Relaxed structures: P-62m SrP(10-10) on P21/c TaON(111)

2 cells of SrP(10-10) on 2 of TaON(111), with [1-210] along [10-1]; the film is strained by −0.1% and −4.3% in the plane and +2.1% along its normal. The learned potential PET-MAD placed the film on the substrate, for up to three pairs of terminations. DFT then relaxed up to 6 Å on each side of the interface, with the rest of the substrate held and the rest of the film rigid, and the same atoms of each slab alone.

The interface (56 N, 56 O, 48 P, 48 Sr and 56 Ta atoms), relaxed in r2SCAN+rVV10:
264
Lattice="4.0817 6.5724 0 -10.044 6.5724 0 0 0 60.48" pbc="T T F"
O -1.153 1.252 6.931
O -4.134 7.824 6.931
N -7.026 8.486 7.132
N 0.037 8.486 7.132
O -9.031 6.114 7.259
O -1.968 6.114 7.259
N -5.738 5.186 7.353
N 1.325 5.186 7.353
Ta -7.304 6.607 7.846
Ta -0.241 6.607 7.846
Ta -3.998 6.147 7.881
Ta 3.065 6.147 7.881
Ta -2.244 2.42 8.109
Ta 1.749 3.251 8.083
Ta -5.225 8.993 8.109
Ta -1.232 9.823 8.083
N -3.519 4.091 8.424
N -6.5 10.664 8.424
O -0.311 3.184 8.497
O -3.292 9.756 8.497
N -5.484 7.248 8.97
N 1.579 7.248 8.97
O -8.288 7.982 9.156
O -1.226 7.982 9.156
O -7.597 5.623 9.592
O -0.534 5.623 9.592
N -3.35 6.269 9.813
N 3.713 6.269 9.813
O -5.471 3.898 10.034
O 1.592 3.898 10.034
N -2.194 2.898 10.205
N -5.176 9.471 10.205
Ta -0.428 3.874 10.573
Ta -3.572 4.359 10.553
Ta -3.41 10.447 10.573
Ta -6.553 10.932 10.553
Ta -8.65 6.983 10.86
Ta -1.587 6.983 10.86
Ta -4.776 7.443 10.863
Ta 2.287 7.443 10.863
N -0.013 1.858 11.207
N -2.994 8.431 11.207
O -6.759 7.419 11.389
O 0.303 7.419 11.389
N -1.863 5.051 11.614
N -4.844 11.623 11.614
O -4.64 5.738 11.872
O 2.423 5.738 11.872
O -4.044 3.359 12.302
O -7.025 9.931 12.302
N 0.247 4.057 12.542
N -2.734 10.629 12.542
O -1.926 1.705 12.808
O -4.907 8.277 12.808
N -8.681 7.259 12.963
N -1.618 7.259 12.963
Ta -0.031 2.146 13.309
Ta -3.013 8.719 13.309
Ta -6.886 8.227 13.357
Ta 0.177 8.227 13.357
Ta -5.075 4.742 13.602
Ta 1.988 4.742 13.602
Ta -1.202 5.234 13.553
Ta -4.183 11.806 13.553
N -6.47 6.202 13.947
N 0.593 6.202 13.947
O -3.181 5.183 14.102
O -6.162 11.756 14.102
N 1.71 2.832 14.368
N -1.272 9.404 14.368
O -1.063 3.529 14.608
O -4.044 10.102 14.608
O -0.46 1.133 15.043
O -3.441 7.705 15.043
N -6.213 8.403 15.283
N 0.85 8.403 15.283
O -8.386 6.051 15.549
O -1.323 6.051 15.549
N -5.097 5.033 15.704
N 1.966 5.033 15.704
Ta -6.491 6.493 16.05
Ta 0.572 6.493 16.05
Ta -3.302 6.001 16.098
Ta -6.283 12.574 16.098
Ta -1.491 2.516 16.343
Ta -4.472 9.089 16.343
Ta -7.662 9.58 16.294
Ta -0.599 9.58 16.294
N -2.885 3.976 16.688
N -5.866 10.548 16.688
O 0.403 2.958 16.844
O -2.578 9.53 16.844
N -4.75 7.178 17.109
N 2.313 7.178 17.109
O -7.523 7.876 17.349
O -0.46 7.876 17.349
O -6.919 5.479 17.785
O 0.143 5.479 17.785
N -2.629 6.177 18.024
N -5.61 12.75 18.024
O -4.802 3.826 18.29
O 2.261 3.826 18.29
N -1.513 2.807 18.445
N -4.494 9.38 18.445
Ta 0.282 3.775 18.839
Ta -2.907 4.267 18.791
Ta -2.699 10.348 18.839
Ta -5.888 10.839 18.791
Ta -1.096 0.782 19.036
Ta -4.077 7.354 19.036
Ta -7.951 6.863 19.084
Ta -0.888 6.863 19.084
N 0.699 1.75 19.429
N -2.282 8.322 19.429
O -6.056 7.304 19.585
O 1.007 7.304 19.585
N -1.166 4.952 19.85
N -4.147 11.525 19.85
O -3.939 5.65 20.09
O 3.124 5.65 20.09
O -3.311 3.265 20.55
O -6.337 9.822 20.506
N 0.953 3.971 20.75
N -2.014 10.532 20.765
O -1.237 1.597 21.024
O -4.195 8.158 21.027
N -7.955 7.151 21.174
N -0.903 7.164 21.2
Ta 0.687 2.03 21.495
Ta -6.183 8.141 21.542
Ta 0.872 8.112 21.621
Ta -2.307 8.631 21.563
Ta -4.332 4.638 21.841
Ta 2.634 4.621 21.799
Ta -7.528 5.109 21.781
Ta -0.512 5.174 21.777
N -5.734 6.105 22.16
N 1.288 6.092 22.195
O -5.498 11.669 22.26
O -2.451 5.148 22.382
N -7.63 9.293 22.601
N -0.543 9.325 22.586
O -0.406 3.405 22.742
O -3.392 9.981 22.781
O 0.23 1.01 23.135
O -2.671 7.649 23.329
N -5.5 8.365 23.462
N 1.427 8.196 23.67
O -7.676 5.839 23.797
N 2.61 4.887 23.928
N -4.367 4.93 23.987
O -0.56 6 23.953
Ta -5.717 6.553 24.192
Ta -5.588 12.336 24.174
Ta -0.683 2.395 24.426
Ta -2.583 5.947 24.446
Ta 1.34 6.337 24.374
Ta -3.899 3.057 24.569
Ta -3.771 9.018 24.637
Ta -6.984 9.454 24.584
N -2.034 3.854 24.917
N -5.205 10.5 24.857
O 1.021 2.848 25.067
O -2.04 9.663 25.074
N -4.096 7.058 25.272
N 3.24 7.052 25.292
O -6.956 7.618 25.396
O -3.871 2.563 26.374
P 0.382 5.742 26.941
P -1.684 6.562 26.916
P -4.64 9.043 27.385
Sr -1.797 9.728 27.426
Sr -2.05 3.703 27.475
P -6.616 10.077 27.469
Sr 3.125 6.427 27.575
Sr -6.982 7.234 27.685
Sr -3.634 6.905 29.612
Sr 0.132 7.393 29.592
Sr 1.363 3.631 29.709
P -1.069 1.871 29.794
P -4.169 3.9 29.814
P -6.029 5.161 29.757
P -9.212 7.237 29.819
Sr -4.804 10.762 29.796
Sr -2.022 3.863 31.922
Sr -7.02 7.156 31.921
P 0.403 5.572 32.088
P -1.568 6.818 32.093
P -4.619 8.859 32.088
P -6.59 10.104 32.093
Sr 3.249 6.666 32.28
Sr -1.773 9.952 32.28
Sr 1.208 3.379 34.269
Sr -3.814 6.665 34.269
P -1.638 2.287 34.46
P -3.61 3.531 34.458
P -6.66 5.573 34.46
P -8.632 6.818 34.458
Sr 0.02 7.145 34.664
Sr -5.002 10.431 34.664
Sr -1.867 4.151 36.837
P 0.966 5.141 36.837
Sr 3.409 6.943 36.838
P -2.147 7.207 36.837
Sr -6.889 7.437 36.837
P -4.056 8.428 36.837
Sr -1.613 10.229 36.838
P -7.169 10.493 36.837
Sr 0.019 7.147 39.011
Sr -5.003 10.433 39.011
P -1.637 2.286 39.212
P -3.609 3.532 39.217
P -6.66 5.572 39.212
P -8.631 6.818 39.217
Sr 1.208 3.38 39.404
Sr -3.814 6.666 39.404
Sr 3.249 6.665 41.393
Sr -1.773 9.951 41.393
P 0.403 5.573 41.584
P -1.569 6.818 41.582
P -4.619 8.859 41.584
P -6.591 10.104 41.582
Sr -2.021 3.859 41.788
Sr -7.043 7.145 41.788
P -1.075 1.855 43.961
Sr 1.368 3.657 43.962
P -4.188 3.921 43.961
P -6.097 5.141 43.961
Sr -3.654 6.943 43.962
P -9.21 7.207 43.961
Sr 0.174 7.437 43.961
Sr -4.848 10.723 43.961
Sr -2.022 3.861 46.135
Sr -7.044 7.147 46.135
P 0.403 5.572 46.336
P -1.568 6.818 46.341
P -4.619 8.859 46.336
P -6.59 10.104 46.341
Sr 3.249 6.666 46.527
Sr -1.773 9.952 46.527
Sr 1.208 3.379 48.517
Sr -3.814 6.665 48.517
P -1.638 2.287 48.708
P -3.61 3.531 48.706
P -6.66 5.573 48.708
P -8.632 6.818 48.706
Sr 0.02 7.145 48.912
Sr -5.002 10.431 48.912
Sr -1.847 4.159 51.028
Sr -6.869 7.445 51.028
Sr 3.425 6.948 51.1
P -2.162 7.195 51.145
Sr -1.597 10.234 51.1
P -7.184 10.481 51.145
P 0.984 5.16 51.163
P -4.038 8.446 51.163
Sr 0.071 7.254 53.233
Sr -4.951 10.541 53.233
P -1.679 2.312 53.35
P -6.701 5.598 53.35
P -3.549 3.532 53.387
P -8.571 6.819 53.387
Sr 1.059 3.11 53.553
Sr -3.963 6.396 53.553

The strained slab of P-62m SrP(10-10) alone (48 P and 48 Sr atoms), relaxed in r2SCAN+rVV10:
96
Lattice="4.0817 6.5724 0 -10.044 6.5724 0 0 0 40.32" pbc="T T F"
Sr 3.08 6.402 7.021
Sr -1.942 9.688 7.021
P -1.539 6.831 7.136
P -6.561 10.117 7.136
P 0.351 5.602 7.194
P -4.671 8.888 7.194
Sr -1.977 3.994 7.378
Sr -6.999 7.28 7.378
P -1.076 1.867 9.393
Sr 1.365 3.672 9.443
P -4.231 3.917 9.415
P -6.099 5.153 9.394
Sr -3.658 6.959 9.443
P -9.253 7.203 9.415
Sr 0.162 7.443 9.512
Sr -4.86 10.729 9.512
Sr -2.044 3.865 11.632
Sr -7.066 7.151 11.632
P 0.378 5.57 11.847
P -4.644 8.857 11.847
P -1.594 6.816 11.852
P -6.616 10.102 11.852
Sr 3.223 6.664 12.039
Sr -1.799 9.95 12.039
Sr 1.182 3.377 14.028
Sr -3.84 6.663 14.028
P -1.664 2.285 14.219
P -3.635 3.53 14.217
P -6.686 5.571 14.219
P -8.657 6.816 14.217
Sr -0.006 7.143 14.423
Sr -5.028 10.429 14.423
Sr -1.892 4.149 16.596
P 0.94 5.14 16.596
Sr 3.383 6.941 16.597
P -2.173 7.205 16.596
Sr -6.914 7.435 16.596
P -4.082 8.426 16.596
Sr -1.639 10.227 16.597
P -7.195 10.492 16.596
Sr -0.007 7.145 18.77
Sr -5.029 10.431 18.77
P -1.663 2.284 18.971
P -3.635 3.53 18.976
P -6.685 5.571 18.971
P -8.657 6.816 18.976
Sr 1.182 3.378 19.162
Sr -3.84 6.664 19.162
Sr 3.223 6.663 21.152
Sr -1.799 9.949 21.152
P 0.377 5.571 21.343
P -1.594 6.816 21.341
P -4.645 8.857 21.343
P -6.616 10.102 21.341
Sr -2.047 3.857 21.547
Sr -7.069 7.143 21.547
P -1.101 1.853 23.72
Sr 1.342 3.655 23.721
P -4.214 3.919 23.72
P -6.123 5.139 23.72
Sr -3.68 6.941 23.721
P -9.236 7.205 23.72
Sr 0.148 7.435 23.72
Sr -4.874 10.721 23.72
Sr -2.048 3.859 25.893
Sr -7.07 7.145 25.893
P 0.378 5.57 26.095
P -1.594 6.816 26.1
P -4.644 8.857 26.095
P -6.616 10.102 26.1
Sr 3.223 6.664 26.286
Sr -1.799 9.95 26.286
Sr 1.182 3.377 28.276
Sr -3.84 6.663 28.276
P -1.664 2.285 28.467
P -3.635 3.53 28.465
P -6.686 5.571 28.467
P -8.657 6.816 28.465
Sr -0.006 7.143 28.671
Sr -5.028 10.429 28.671
Sr -1.873 4.157 30.786
Sr -6.895 7.443 30.786
P 0.958 5.158 30.921
Sr 3.399 6.946 30.859
P -2.187 7.193 30.904
P -4.064 8.444 30.921
Sr -1.623 10.232 30.859
P -7.209 10.479 30.904
Sr 0.045 7.253 32.992
Sr -4.977 10.539 32.992
P -1.705 2.31 33.108
P -3.574 3.53 33.146
P -6.727 5.596 33.108
P -8.596 6.817 33.146
Sr 1.033 3.108 33.312
Sr -3.989 6.394 33.312
